Relaxed structures: Fd-3m ZrMo2(111) on P-3m1 PtTe2(0001)

4 cells of ZrMo2(111) on 7 of PtTe2(0001), with [1-10] along [5-4-10]; the film is strained by −0.3% and −0.3% in the plane and +0.1% along its normal. The learned potential PET-MAD placed the film on the substrate, for up to three pairs of terminations. DFT then relaxed up to 6 Å on each side of the interface, with the rest of the substrate held and the rest of the film rigid, and the same atoms of each slab alone.

The interface (48 Mo, 21 Pt, 42 Te and 24 Zr atoms), relaxed in r2SCAN+rVV10:
135
Lattice="-2.0212 10.5025 0 -8.0849 -7.0017 0 0 0 40.32" pbc="T T F"
Te -8.089 -2.338 6.723
Te -4.047 -2.338 6.723
Te -6.068 1.163 6.723
Te -2.026 1.163 6.723
Te -8.089 4.663 6.723
Te -4.047 4.663 6.723
Te -2.026 8.164 6.723
Pt -6.067 -3.506 8.105
Pt -8.088 -0.005 8.105
Pt -4.046 -0.005 8.105
Pt -6.067 3.496 8.105
Pt -2.025 3.496 8.105
Pt -4.046 6.997 8.105
Pt -2.025 10.498 8.105
Te -8.089 -4.672 9.464
Te -6.068 -1.171 9.464
Te -2.026 -1.171 9.464
Te -8.089 2.33 9.464
Te -4.047 2.33 9.464
Te -6.068 5.831 9.464
Te -2.026 5.831 9.464
Te -8.085 -2.334 12.114
Te -4.042 -2.334 12.114
Te -6.064 1.167 12.114
Te -2.021 1.167 12.114
Te -8.085 4.668 12.114
Te -4.042 4.668 12.114
Te -2.021 8.169 12.114
Pt -6.064 -3.501 13.476
Pt -8.085 0 13.476
Pt -4.042 0 13.476
Pt 0 0 13.476
Pt -6.064 3.501 13.476
Pt -2.021 3.501 13.476
Pt -4.042 7.002 13.476
Te -8.085 -4.668 14.839
Te -6.064 -1.167 14.839
Te -2.021 -1.167 14.839
Te -8.085 2.334 14.839
Te -4.042 2.334 14.839
Te -6.064 5.835 14.839
Te -2.021 5.835 14.839
Te -4.501 -2.683 17.411
Te -3.969 5.15 17.431
Te -7.436 4.352 17.459
Te -5.776 0.958 17.608
Te -1.999 8.568 17.555
Te -8.259 -2.209 17.719
Te -1.946 1.288 17.716
Pt -3.728 -0.517 18.456
Pt -7.669 -6.56 18.638
Pt -6.423 -4.063 18.562
Pt -4.242 7.59 18.613
Pt -2.445 3.614 18.806
Pt -8.06 0.163 18.897
Pt -5.304 3.337 18.887
Te -7.517 2.398 20.439
Te -2.301 6.641 20.588
Te -5.62 -2.594 20.816
Te -1.081 0.196 20.811
Te -5.581 5.358 20.759
Te -8.729 -3.367 20.852
Te -4.54 0.495 20.885
Zr -6.562 -5.476 21.407
Zr -2.642 -2.126 21.363
Zr -3.55 3.239 21.446
Zr -7.505 -0.372 21.562
Mo -4.004 5.806 23.116
Mo -4.525 -3.792 23.22
Mo -2.96 0.59 23.19
Mo -5.556 1.533 23.237
Mo -8.02 2.299 23.156
Mo -1.034 2.254 23.179
Mo -6.029 4.039 23.2
Mo -1.533 4.951 23.178
Mo -2.003 7.548 23.16
Mo -7.026 -2.947 23.281
Mo -4.983 -1.181 23.271
Mo -2.417 10.115 23.282
Zr -6.532 -5.573 24.797
Zr -2.482 -2.076 24.783
Zr -7.543 -0.32 24.815
Zr -3.503 3.187 24.788
Mo -8.57 -3.248 25.382
Mo -4.501 0.274 25.384
Mo -9.545 1.996 25.414
Mo -5.516 5.506 25.377
Zr -5.52 -2.667 25.931
Zr -1.482 0.837 25.926
Zr -6.538 2.596 25.931
Zr -2.494 6.095 25.9
Mo -7.544 -4.41 27.573
Mo -8.05 -1.783 27.573
Mo -3.501 -0.909 27.573
Mo -6.028 -0.034 27.573
Mo -8.554 0.841 27.573
Mo -4.007 1.718 27.573
Mo -9.06 3.468 27.573
Mo -1.985 3.467 27.573
Mo -4.512 4.342 27.573
Mo -7.038 5.217 27.573
Mo -5.018 6.969 27.573
Mo -2.996 8.718 27.573
Zr -5.522 -2.657 29.197
Zr -1.479 0.844 29.197
Zr -6.532 2.595 29.197
Zr -2.49 6.095 29.197
Mo -6.532 -5.574 29.769
Mo -2.489 -2.073 29.769
Mo -7.542 -0.323 29.769
Mo -3.5 3.178 29.769
Zr -8.553 -3.238 30.299
Zr -4.511 0.263 30.299
Zr -9.564 2.013 30.299
Zr -5.522 5.514 30.299
Mo -8.03 -5.86 31.936
Mo -6.03 -4.129 31.934
Mo -3.987 -2.359 31.936
Mo -6.538 -1.475 31.933
Mo -9.041 -0.608 31.936
Mo -1.987 -0.628 31.934
Mo -7.04 1.123 31.934
Mo -2.495 2.026 31.933
Mo -4.998 2.892 31.936
Mo -7.549 3.776 31.933
Mo -2.998 4.624 31.934
Mo -3.506 7.277 31.933
Zr -8.547 -3.229 33.427
Zr -4.505 0.272 33.427
Zr -9.558 2.022 33.427
Zr -5.516 5.523 33.427
Mo -5.523 -2.649 33.842
Mo -1.481 0.852 33.842
Mo -6.534 2.602 33.842
Mo -2.492 6.103 33.842

The strained slab of Fd-3m ZrMo2(111) alone (48 Mo and 24 Zr atoms), relaxed in r2SCAN+rVV10:
72
Lattice="-2.0212 10.5025 0 -8.0849 -7.0017 0 0 0 25.6" pbc="T T F"
Zr -6.382 -4.886 6.769
Zr -2.368 -1.355 6.77
Zr -7.424 0.365 6.769
Zr -3.369 3.878 6.763
Mo -4.401 -3.095 8.185
Mo -6.875 -2.237 8.181
Mo -4.893 -0.519 8.172
Mo -0.359 0.41 8.182
Mo -2.831 1.269 8.177
Mo -5.409 2.161 8.179
Mo -7.888 3.012 8.187
Mo -0.852 2.982 8.166
Mo -5.901 4.732 8.168
Mo -1.369 5.655 8.177
Mo -3.838 6.517 8.18
Mo -1.865 8.232 8.169
Zr -6.398 -4.859 9.817
Zr -2.357 -1.358 9.818
Zr -7.409 0.39 9.817
Zr -3.367 3.892 9.814
Mo -8.417 -2.521 10.373
Mo -4.377 0.982 10.372
Mo -9.428 2.732 10.374
Mo -5.384 6.235 10.372
Zr -5.389 -1.943 10.9
Zr -1.346 1.557 10.897
Zr -6.399 3.308 10.898
Zr -2.356 6.808 10.897
Mo -7.41 -3.697 12.553
Mo -7.916 -1.07 12.553
Mo -3.368 -0.196 12.553
Mo -5.894 0.679 12.553
Mo -8.421 1.554 12.553
Mo -3.874 2.431 12.553
Mo -8.927 4.181 12.553
Mo -1.852 4.18 12.553
Mo -4.379 5.055 12.553
Mo -6.905 5.93 12.553
Mo -4.885 7.682 12.553
Mo -2.863 9.431 12.553
Zr -5.388 -1.944 14.176
Zr -1.346 1.557 14.176
Zr -6.399 3.308 14.176
Zr -2.357 6.808 14.176
Mo -6.399 -4.861 14.749
Mo -2.356 -1.36 14.749
Mo -7.409 0.39 14.749
Mo -3.367 3.891 14.749
Zr -8.42 -2.525 15.279
Zr -4.378 0.975 15.279
Zr -9.431 2.726 15.279
Zr -5.388 6.227 15.279
Mo -7.897 -5.147 16.916
Mo -5.896 -3.416 16.914
Mo -3.854 -1.646 16.916
Mo -6.405 -0.762 16.912
Mo -8.907 0.105 16.916
Mo -1.854 0.085 16.914
Mo -6.907 1.836 16.914
Mo -2.362 2.739 16.912
Mo -4.865 3.605 16.916
Mo -7.415 4.489 16.912
Mo -2.865 5.337 16.914
Mo -3.373 7.99 16.912
Zr -8.414 -2.516 18.406
Zr -4.372 0.985 18.406
Zr -9.425 2.735 18.406
Zr -5.382 6.236 18.406
Mo -5.39 -1.936 18.822
Mo -1.348 1.565 18.822
Mo -6.401 3.315 18.822
Mo -2.358 6.816 18.822

The interface (48 Mo, 21 Pt, 42 Te and 24 Zr atoms), relaxed in r2SCAN+rVV10:
135
Lattice="-2.0212 10.5025 0 -8.0849 -7.0017 0 0 0 40.32" pbc="T T F"
Te -8.089 -2.338 6.744
Te -4.047 -2.338 6.744
Te -6.068 1.163 6.744
Te -2.026 1.163 6.744
Te -8.089 4.663 6.744
Te -4.047 4.663 6.744
Te -2.026 8.164 6.744
Pt -6.067 -3.506 8.126
Pt -8.088 -0.005 8.126
Pt -4.046 -0.005 8.126
Pt -6.067 3.496 8.126
Pt -2.025 3.496 8.126
Pt -4.046 6.997 8.126
Pt -2.025 10.498 8.126
Te -8.089 -4.672 9.484
Te -6.068 -1.171 9.484
Te -2.026 -1.171 9.484
Te -8.089 2.33 9.484
Te -4.047 2.33 9.484
Te -6.068 5.831 9.484
Te -2.026 5.831 9.484
Te -8.085 -2.334 12.134
Te -4.042 -2.334 12.134
Te -6.064 1.167 12.134
Te -2.021 1.167 12.134
Te -8.085 4.668 12.134
Te -4.042 4.668 12.134
Te -2.021 8.169 12.134
Pt -6.064 -3.501 13.497
Pt -8.085 0 13.497
Pt -4.042 0 13.497
Pt 0 0 13.497
Pt -6.064 3.501 13.497
Pt -2.021 3.501 13.497
Pt -4.042 7.002 13.497
Te -8.085 -4.668 14.859
Te -6.064 -1.167 14.859
Te -2.021 -1.167 14.859
Te -8.085 2.334 14.859
Te -4.042 2.334 14.859
Te -6.064 5.835 14.859
Te -2.021 5.835 14.859
Te -4.028 -2.346 17.146
Te -8.242 4.712 17.329
Te -5.925 1.282 17.353
Te -1.976 8.012 17.368
Te -8.358 -2.528 17.864
Te -2.05 1.525 17.871
Te -3.711 4.534 17.882
Pt -6.059 -3.455 18.632
Pt -7.973 -0.022 18.633
Pt -6.085 3.611 18.607
Pt -2.088 10.432 18.618
Pt -3.994 -0.007 18.662
Pt -4.059 6.98 18.695
Pt -1.982 3.496 19.912
Te -5.945 -1.152 19.955
Te -2.05 -1.245 19.965
Te -8.06 2.338 20.004
Te -6.142 5.907 19.959
Te -7.978 -5.581 21.098
Te -9.281 -0.639 21.117
Te -4.822 2.785 21.095
Mo -5.971 -4.014 22.35
Mo -8.564 -3.151 22.332
Mo -2.417 2.039 22.346
Mo -3.54 7.301 22.331
Mo -4.441 0.305 22.392
Mo -3 4.64 22.355
Mo -6.579 -1.516 22.528
Mo -1.936 -0.476 22.521
Mo -6.983 1.216 22.453
Mo -9.472 2.016 22.51
Mo -7.552 3.825 22.469
Mo -5.381 5.535 22.492
Zr -3.967 -2.32 23.986
Zr -8.001 -5.79 24.117
Zr -9.043 -0.573 24.122
Zr -4.957 2.922 24.119
Mo -5.96 0.013 24.611
Mo -1.947 3.517 24.59
Mo -7.013 5.288 24.604
Mo -2.967 8.751 24.619
Zr -7.008 -2.913 25.144
Zr -2.958 0.605 25.149
Zr -8.004 2.35 25.146
Zr -3.958 5.85 25.14
Mo -6.494 -5.525 26.817
Mo -4.461 -3.773 26.795
Mo -2.452 -2.024 26.798
Mo -4.972 -1.156 26.797
Mo -7.495 -0.277 26.812
Mo -0.426 -0.27 26.821
Mo -5.473 1.486 26.817
Mo -0.929 2.351 26.811
Mo -3.457 3.23 26.811
Mo -5.984 4.105 26.814
Mo -1.437 4.976 26.814
Mo -1.933 7.601 26.819
Zr -6.99 -2.898 28.46
Zr -2.948 0.603 28.46
Zr -8.001 2.354 28.46
Zr -3.959 5.855 28.46
Mo -8.002 -5.815 29.018
Mo -3.959 -2.314 29.018
Mo -9.012 -0.564 29.018
Mo -4.97 2.937 29.018
Zr -5.979 0.021 29.547
Zr -1.936 3.522 29.547
Zr -6.989 5.272 29.547
Zr -2.947 8.773 29.547
Mo -7.492 -4.359 31.182
Mo -5.468 -2.605 31.187
Mo -7.996 -1.729 31.181
Mo -3.45 -0.858 31.182
Mo -8.503 0.893 31.182
Mo -1.425 0.896 31.187
Mo -3.954 1.772 31.181
Mo -6.478 2.646 31.187
Mo -9.007 3.522 31.181
Mo -4.461 4.393 31.182
Mo -2.436 6.147 31.187
Mo -4.964 7.023 31.181
Zr -5.97 0.021 32.792
Zr -1.927 3.522 32.792
Zr -6.98 5.272 32.792
Zr -2.938 8.773 32.792
Mo -6.985 -2.898 33.265
Mo -2.943 0.603 33.265
Mo -7.996 2.354 33.265
Mo -3.954 5.855 33.265
Zr -7.989 -5.811 33.737
Zr -3.947 -2.31 33.737
Zr -9 -0.56 33.737
Zr -4.958 2.941 33.737

The strained slab of Fd-3m ZrMo2(111) alone (48 Mo and 24 Zr atoms), relaxed in r2SCAN+rVV10:
72
Lattice="-2.0212 10.5025 0 -8.0849 -7.0017 0 0 0 25.6" pbc="T T F"
Mo -6.576 -1.643 7.159
Mo -2.055 -0.38 7.164
Mo -9.403 2.163 7.213
Mo -3.07 4.812 7.179
Mo -5.303 5.54 7.188
Mo -5.88 -4.029 7.293
Mo -8.488 -3.09 7.271
Mo -4.414 0.233 7.257
Mo -6.98 1.149 7.297
Mo -2.43 2.099 7.296
Mo -7.533 3.746 7.258
Mo -3.436 7.453 7.345
Zr -7.983 -5.762 8.71
Zr -3.926 -2.293 8.735
Zr -9.01 -0.516 8.729
Zr -4.954 2.938 8.714
Mo -5.962 0.033 9.326
Mo -1.922 3.566 9.347
Mo -6.96 5.292 9.333
Mo -2.917 8.848 9.343
Zr -6.971 -2.87 9.88
Zr -2.933 0.635 9.881
Zr -7.98 2.383 9.879
Zr -3.939 5.882 9.88
Mo -6.472 -5.495 11.525
Mo -4.439 -3.741 11.519
Mo -2.432 -1.989 11.524
Mo -4.951 -1.122 11.514
Mo -7.478 -0.244 11.52
Mo -0.403 -0.235 11.517
Mo -5.455 1.514 11.526
Mo -0.904 2.381 11.529
Mo -3.442 3.26 11.522
Mo -5.959 4.13 11.519
Mo -1.417 5.019 11.519
Mo -1.911 7.633 11.529
Zr -6.973 -2.867 13.176
Zr -2.93 0.634 13.176
Zr -7.983 2.384 13.176
Zr -3.941 5.885 13.176
Mo -7.984 -5.784 13.734
Mo -3.942 -2.284 13.734
Mo -8.995 -0.533 13.734
Mo -4.952 2.968 13.734
Zr -5.961 0.052 14.263
Zr -1.919 3.553 14.263
Zr -6.971 5.303 14.263
Zr -2.929 8.804 14.263
Mo -7.475 -4.328 15.899
Mo -5.45 -2.575 15.903
Mo -7.978 -1.698 15.897
Mo -3.432 -0.827 15.899
Mo -8.485 0.923 15.899
Mo -1.407 0.926 15.903
Mo -3.936 1.803 15.897
Mo -6.461 2.677 15.903
Mo -8.989 3.553 15.897
Mo -4.443 4.424 15.899
Mo -2.418 6.177 15.903
Mo -4.946 7.054 15.897
Zr -5.952 0.052 17.508
Zr -1.909 3.553 17.508
Zr -6.963 5.303 17.508
Zr -2.92 8.804 17.508
Mo -6.968 -2.867 17.981
Mo -2.925 0.634 17.981
Mo -7.978 2.384 17.981
Mo -3.936 5.885 17.981
Zr -7.972 -5.78 18.453
Zr -3.929 -2.28 18.453
Zr -8.982 -0.529 18.453
Zr -4.94 2.972 18.453

The interface (48 Mo, 21 Pt, 42 Te and 24 Zr atoms), relaxed in r2SCAN+rVV10:
135
Lattice="-2.0212 10.5025 0 -8.0849 -7.0017 0 0 0 40.32" pbc="T T F"
Te -8.089 -2.338 6.876
Te -4.047 -2.338 6.876
Te -6.068 1.163 6.876
Te -2.026 1.163 6.876
Te -8.089 4.663 6.876
Te -4.047 4.663 6.876
Te -2.026 8.164 6.876
Pt -6.067 -3.506 8.258
Pt -8.088 -0.005 8.258
Pt -4.046 -0.005 8.258
Pt -6.067 3.496 8.258
Pt -2.025 3.496 8.258
Pt -4.046 6.997 8.258
Pt -2.025 10.498 8.258
Te -8.089 -4.672 9.617
Te -6.068 -1.171 9.617
Te -2.026 -1.171 9.617
Te -8.089 2.33 9.617
Te -4.047 2.33 9.617
Te -6.068 5.831 9.617
Te -2.026 5.831 9.617
Te -8.085 -2.334 12.266
Te -4.042 -2.334 12.266
Te -6.064 1.167 12.266
Te -2.021 1.167 12.266
Te -8.085 4.668 12.266
Te -4.042 4.668 12.266
Te -2.021 8.169 12.266
Pt -6.064 -3.501 13.629
Pt -8.085 0 13.629
Pt -4.042 0 13.629
Pt 0 0 13.629
Pt -6.064 3.501 13.629
Pt -2.021 3.501 13.629
Pt -4.042 7.002 13.629
Te -8.085 -4.668 14.992
Te -6.064 -1.167 14.992
Te -2.021 -1.167 14.992
Te -8.085 2.334 14.992
Te -4.042 2.334 14.992
Te -6.064 5.835 14.992
Te -2.021 5.835 14.992
Te -8.162 -2.16 17.424
Te -1.855 1.139 17.433
Te -4.161 4.52 17.442
Te -4.043 -2.33 17.607
Te -5.975 1.043 17.678
Te -8.047 4.838 17.664
Te -2.197 8.149 17.675
Pt -2.02 3.497 18.699
Pt -8.007 -6.93 18.932
Pt -6.133 -3.301 18.855
Pt -8.208 0.041 18.939
Pt -3.857 -0.037 18.865
Pt -6.07 3.39 18.923
Pt -4.181 6.851 18.871
Te -8.094 -4.213 20.329
Te -3.624 2.112 20.338
Te -8.091 2.336 20.303
Te -2.394 5.597 20.317
Te -6.309 -1.11 20.655
Te -1.837 -0.97 20.664
Te -5.967 5.561 20.663
Zr -4.031 -2.354 22.213
Zr -8.101 -6.123 22.313
Zr -8.816 -0.468 22.3
Zr -5.286 3.071 22.308
Mo -7.08 -2.973 22.618
Mo -3.05 0.636 22.626
Mo -3.963 5.838 22.622
Mo -8.08 2.321 22.927
Zr -2.01 3.492 23.206
Zr -5.94 0.024 23.401
Zr -7.146 5.311 23.401
Zr -3.038 8.629 23.396
Mo -7.616 -4.405 24.875
Mo -5.553 -2.625 24.891
Mo -8.025 -1.795 24.9
Mo -3.507 -0.89 24.893
Mo -1.552 0.846 24.902
Mo -4.021 1.791 24.88
Mo -4.527 4.416 24.902
Mo -2.469 6.079 24.872
Mo -5.05 6.975 24.891
Mo -8.571 0.837 24.998
Mo -6.531 2.63 24.997
Mo -9.106 3.494 25
Zr -2.002 3.488 26.528
Zr -6.019 -0.019 26.576
Zr -7.067 5.261 26.575
Zr -3.032 8.715 26.573
Mo -8.08 -5.84 27.117
Mo -4.022 -2.348 27.114
Mo -9.079 -0.612 27.116
Mo -5.021 2.914 27.12
Zr -7.057 -2.93 27.658
Zr -3.014 0.571 27.658
Zr -8.068 2.321 27.658
Zr -4.025 5.822 27.658
Mo -6.553 -5.555 29.307
Mo -4.529 -3.803 29.307
Mo -2.51 -2.054 29.307
Mo -5.035 -1.183 29.31
Mo -7.563 -0.304 29.307
Mo -0.486 -0.302 29.307
Mo -5.539 1.449 29.307
Mo -0.992 2.318 29.31
Mo -3.521 3.197 29.307
Mo -6.045 4.069 29.31
Mo -1.497 4.949 29.307
Mo -2.003 7.569 29.31
Zr -7.061 -2.929 30.907
Zr -3.018 0.572 30.907
Zr -8.071 2.323 30.907
Zr -4.029 5.824 30.907
Mo -6.048 -0.009 31.465
Mo -2.006 3.492 31.465
Mo -7.059 5.242 31.465
Mo -3.016 8.743 31.465
Zr -8.071 -5.845 32.048
Zr -4.029 -2.344 32.048
Zr -9.082 -0.593 32.048
Zr -5.039 2.908 32.048
Mo -6.085 -4.053 33.506
Mo -8.519 -3.217 33.518
Mo -6.573 -1.519 33.51
Mo -2.043 -0.552 33.506
Mo -4.477 0.284 33.518
Mo -7.096 1.198 33.506
Mo -9.53 2.034 33.518
Mo -2.531 1.982 33.51
Mo -7.584 3.732 33.51
Mo -3.053 4.699 33.506
Mo -5.487 5.535 33.518
Mo -3.541 7.233 33.51

The strained slab of Fd-3m ZrMo2(111) alone (48 Mo and 24 Zr atoms), relaxed in r2SCAN+rVV10:
72
Lattice="-2.0212 10.5025 0 -8.0849 -7.0017 0 0 0 25.6" pbc="T T F"
Zr -8.071 -5.857 7.181
Zr -4.029 -2.356 7.181
Zr -9.082 -0.605 7.181
Zr -5.04 2.896 7.181
Mo -7.061 -2.939 7.708
Mo -3.019 0.562 7.708
Mo -8.072 2.313 7.708
Mo -4.03 5.813 7.708
Zr -6.052 -0.026 8.207
Zr -2.01 3.475 8.207
Zr -7.063 5.225 8.207
Zr -3.02 8.726 8.207
Mo -7.572 -4.415 9.788
Mo -5.543 -2.656 9.786
Mo -8.079 -1.778 9.785
Mo -3.53 -0.914 9.788
Mo -8.583 0.836 9.788
Mo -1.501 0.845 9.786
Mo -4.036 1.723 9.785
Mo -6.554 2.595 9.786
Mo -9.089 3.473 9.785
Mo -4.541 4.337 9.788
Mo -2.512 6.096 9.786
Mo -5.047 6.974 9.785
Zr -6.055 -0.033 11.423
Zr -2.012 3.468 11.423
Zr -7.065 5.219 11.423
Zr -3.023 8.72 11.423
Mo -8.075 -5.863 11.951
Mo -4.033 -2.362 11.951
Mo -9.085 -0.612 11.951
Mo -5.043 2.889 11.951
Zr -7.065 -2.945 12.509
Zr -3.022 0.556 12.509
Zr -8.075 2.306 12.509
Zr -4.033 5.807 12.509
Mo -6.561 -5.57 14.157
Mo -4.537 -3.818 14.158
Mo -2.518 -2.069 14.157
Mo -5.043 -1.198 14.16
Mo -7.571 -0.319 14.157
Mo -0.494 -0.317 14.158
Mo -5.547 1.434 14.158
Mo -1 2.303 14.16
Mo -3.529 3.182 14.157
Mo -6.053 4.054 14.16
Mo -1.505 4.934 14.158
Mo -2.011 7.554 14.16
Zr -7.069 -2.943 15.758
Zr -3.026 0.558 15.758
Zr -8.079 2.308 15.758
Zr -4.037 5.809 15.758
Mo -6.056 -0.024 16.316
Mo -2.014 3.477 16.316
Mo -7.067 5.227 16.316
Mo -3.024 8.728 16.316
Zr -8.079 -5.859 16.899
Zr -4.037 -2.359 16.899
Zr -9.089 -0.608 16.899
Zr -5.047 2.893 16.899
Mo -6.093 -4.068 18.356
Mo -8.527 -3.232 18.368
Mo -6.581 -1.534 18.36
Mo -2.051 -0.567 18.356
Mo -4.485 0.269 18.368
Mo -7.104 1.183 18.356
Mo -9.538 2.019 18.368
Mo -2.539 1.967 18.36
Mo -7.592 3.717 18.36
Mo -3.061 4.684 18.356
Mo -5.495 5.52 18.368
Mo -3.549 7.218 18.36
